Relaxed surfaces of AgI (I4/mmm)

Miller indices refer to the conventional cell with roughly a = 4.4 Å, c = 31.3 Å. A slab's termination, or an adsorbate's site, needn't be the most stable one. Unless it was free, the lattice is the bulk crystal's, which may come from another functional.

A (001) slab (5 Ag and 5 I atoms), relaxed in r2SCAN+rVV10:
10
Lattice="4.288 0 0 0 4.288 0 0 0 28.3582" pbc="T T F"
I 0 0 7.184
Ag 2.144 0 9.13
Ag 0 2.144 9.13
I 2.144 2.144 11.066
I 0 0 14.179
Ag 2.144 2.144 14.179
I 2.144 2.144 17.292
Ag 2.144 0 19.229
Ag 0 2.144 19.229
I 0 0 21.174
